Relaxed structures: P63/mmc Be(0001) on P42/mnm GeO2(100)

12 cells of Be(0001) on 4 of GeO2(100), with [11-20] along [010]; the film is strained by −2.1% and −2.7% in the plane and −0.1% along its normal. The learned potential PET-MAD placed the film on the substrate, for up to three pairs of terminations. DFT then relaxed up to 6 Å on each side of the interface, with the rest of the substrate held and the rest of the film rigid, and the same atoms of each slab alone.

The interface (Be72Ge32O64), relaxed in r2SCAN+rVV10:
168
Lattice="0 4.3996 0 -11.5011 0 0 0 0 43.2" pbc="T T F"
O -8.627 1.603 7.071
O -5.751 1.603 7.071
O -2.876 1.603 7.071
O -0.001 1.603 7.071
Ge -10.064 2.125 8.044
Ge -7.189 2.125 8.044
Ge -4.314 2.125 8.044
Ge -1.438 2.125 8.044
O -8.626 3.203 8.814
O -5.75 3.203 8.814
O -2.875 3.203 8.814
O 0 3.203 8.814
O -10.064 0.923 9.428
O -7.188 0.923 9.428
O -4.313 0.923 9.428
O -1.438 0.923 9.428
Ge -8.626 0.002 10.242
Ge -5.75 0.002 10.242
Ge -2.875 0.002 10.242
Ge 0 0.002 10.242
O -10.063 3.545 11.087
O -7.188 3.545 11.087
O -4.312 3.545 11.087
O -1.437 3.545 11.087
O -8.626 1.345 11.594
O -5.751 1.345 11.594
O -2.875 1.345 11.594
O 0 1.345 11.594
Ge -10.063 2.2 12.445
Ge -7.188 2.2 12.445
Ge -4.313 2.2 12.445
Ge -1.438 2.2 12.445
O -8.626 3.055 13.301
O -5.751 3.055 13.301
O -2.875 3.055 13.301
O 0 3.055 13.301
O -10.063 0.856 13.789
O -7.188 0.856 13.789
O -4.313 0.856 13.789
O -1.438 0.856 13.789
Ge -8.626 0 14.645
Ge -5.751 0 14.645
Ge -2.875 0 14.645
Ge 0 0 14.645
O -10.063 3.544 15.501
O -7.188 3.544 15.501
O -4.313 3.544 15.501
O -1.438 3.544 15.501
O -8.626 1.344 15.989
O -5.751 1.344 15.989
O -2.875 1.344 15.989
O 0 1.344 15.989
Ge -10.063 2.2 16.845
Ge -7.188 2.2 16.845
Ge -4.313 2.2 16.845
Ge -1.438 2.2 16.845
O -8.626 3.055 17.7
O -5.751 3.055 17.7
O -2.875 3.055 17.7
O 0 3.055 17.7
O -10.063 0.856 18.189
O -7.188 0.856 18.189
O -4.313 0.856 18.189
O -1.438 0.856 18.189
Ge -8.626 0 19.044
Ge -5.751 0 19.044
Ge -2.875 0 19.044
Ge 0 0 19.044
O -10.065 3.537 19.891
O -7.189 3.534 19.887
O -4.313 3.534 19.885
O -1.437 3.538 19.889
O -8.628 1.318 20.423
O -5.75 1.324 20.419
O -2.877 1.322 20.412
O 0.001 1.332 20.424
Ge -7.194 2.213 21.247
Ge -4.308 2.213 21.242
Ge -1.446 2.221 21.245
Ge -10.059 2.222 21.256
O -8.623 3.094 22.087
O -5.749 3.109 22.06
O -2.882 3.099 22.074
O -0.005 3.114 22.086
O -10.077 0.967 22.713
O -7.166 0.962 22.701
O -4.323 0.965 22.709
O -1.45 0.969 22.682
Ge -5.745 0.016 23.435
Ge -0.027 0.061 23.437
Ge -8.615 0.019 23.568
Ge -2.88 0.009 23.552
Be -5.71 3.261 25.638
O -7.104 2.634 25.834
Be -0.093 3.697 25.755
O -0.801 2.353 25.888
O -4.341 2.596 25.865
O -10.093 3.637 26.047
Be -7.562 1.467 26.731
Be -3.902 1.444 26.8
Be -3.879 3.751 26.848
Be -9.528 0.401 26.9
Be -0.113 1.408 26.927
Be -1.936 2.62 26.908
Be -7.424 3.711 26.937
Be -9.648 2.531 27.001
Be -2.015 0.357 27.084
Be -5.7 0.412 27.316
Be -8.298 0.408 28.727
Be -0.675 0.365 28.762
Be -10.29 1.494 28.752
Be -2.578 1.512 28.757
Be -8.327 2.629 28.822
Be -2.599 3.667 28.814
Be -4.489 0.413 28.884
Be -6.42 1.524 28.926
Be -4.568 2.608 28.866
Be -0.661 2.591 28.939
Be -10.248 3.695 28.926
Be -6.409 3.706 28.963
Be -9.614 0.398 30.696
Be -5.785 0.41 30.733
Be -1.956 0.404 30.693
Be -7.708 1.5 30.681
Be -3.862 1.509 30.686
Be -0.038 1.497 30.678
Be -9.618 2.602 30.68
Be -5.78 2.603 30.704
Be -1.96 2.601 30.669
Be -7.72 3.709 30.681
Be -3.865 3.707 30.699
Be -0.035 3.699 30.677
Be -8.341 0.403 32.507
Be -4.508 0.403 32.507
Be -0.674 0.403 32.507
Be -10.258 1.503 32.507
Be -6.424 1.503 32.507
Be -2.591 1.503 32.507
Be -8.341 2.603 32.507
Be -4.508 2.603 32.507
Be -0.674 2.603 32.507
Be -10.258 3.703 32.507
Be -6.424 3.703 32.507
Be -2.591 3.703 32.507
Be -9.615 0.403 34.292
Be -5.781 0.403 34.292
Be -1.947 0.403 34.292
Be -7.698 1.503 34.292
Be -3.864 1.503 34.292
Be -0.03 1.503 34.292
Be -9.615 2.603 34.292
Be -5.781 2.603 34.292
Be -1.947 2.603 34.292
Be -7.698 3.702 34.292
Be -3.864 3.702 34.292
Be -0.03 3.702 34.292
Be -8.34 0.403 36.131
Be -4.506 0.403 36.131
Be -0.673 0.403 36.131
Be -10.257 1.503 36.131
Be -6.423 1.503 36.131
Be -2.59 1.503 36.131
Be -8.34 2.603 36.131
Be -4.506 2.603 36.131
Be -0.673 2.603 36.131
Be -10.257 3.703 36.131
Be -6.423 3.703 36.131
Be -2.59 3.703 36.131

The strained slab of P63/mmc Be(0001) alone (Be72), relaxed in r2SCAN+rVV10:
72
Lattice="0 4.3996 0 -11.5011 0 0 0 0 22.4" pbc="T T F"
Be -9.615 0.441 6.571
Be -5.781 0.441 6.571
Be -1.948 0.441 6.571
Be -7.698 1.541 6.571
Be -3.864 1.541 6.571
Be -0.031 1.541 6.571
Be -9.615 2.641 6.571
Be -5.781 2.641 6.571
Be -1.948 2.641 6.571
Be -7.698 3.741 6.571
Be -3.864 3.741 6.571
Be -0.031 3.741 6.571
Be -8.355 0.441 8.443
Be -4.521 0.441 8.443
Be -0.687 0.441 8.443
Be -10.271 1.541 8.443
Be -6.438 1.541 8.443
Be -2.604 1.541 8.443
Be -8.355 2.641 8.443
Be -4.521 2.641 8.443
Be -0.687 2.641 8.443
Be -10.271 3.741 8.443
Be -6.438 3.741 8.443
Be -2.604 3.741 8.443
Be -9.621 0.44 10.272
Be -5.787 0.44 10.272
Be -1.953 0.44 10.272
Be -7.704 1.54 10.272
Be -3.87 1.54 10.272
Be -0.037 1.54 10.272
Be -9.621 2.64 10.272
Be -5.787 2.64 10.272
Be -1.953 2.64 10.272
Be -7.704 3.74 10.272
Be -3.87 3.74 10.272
Be -0.037 3.74 10.272
Be -8.351 0.44 12.087
Be -4.517 0.44 12.087
Be -0.683 0.44 12.087
Be -10.268 1.54 12.087
Be -6.434 1.54 12.087
Be -2.6 1.54 12.087
Be -8.351 2.64 12.087
Be -4.517 2.64 12.087
Be -0.683 2.64 12.087
Be -10.268 3.74 12.087
Be -6.434 3.74 12.087
Be -2.6 3.74 12.087
Be -9.624 0.44 13.872
Be -5.791 0.44 13.872
Be -1.957 0.44 13.872
Be -7.707 1.539 13.872
Be -3.874 1.539 13.872
Be -0.04 1.539 13.872
Be -9.624 2.639 13.872
Be -5.791 2.639 13.872
Be -1.957 2.639 13.872
Be -7.707 3.739 13.872
Be -3.874 3.739 13.872
Be -0.04 3.739 13.872
Be -8.35 0.44 15.712
Be -4.516 0.44 15.712
Be -0.682 0.44 15.712
Be -10.266 1.54 15.712
Be -6.433 1.54 15.712
Be -2.599 1.54 15.712
Be -8.35 2.64 15.712
Be -4.516 2.64 15.712
Be -0.682 2.64 15.712
Be -10.266 3.74 15.712
Be -6.433 3.74 15.712
Be -2.599 3.74 15.712
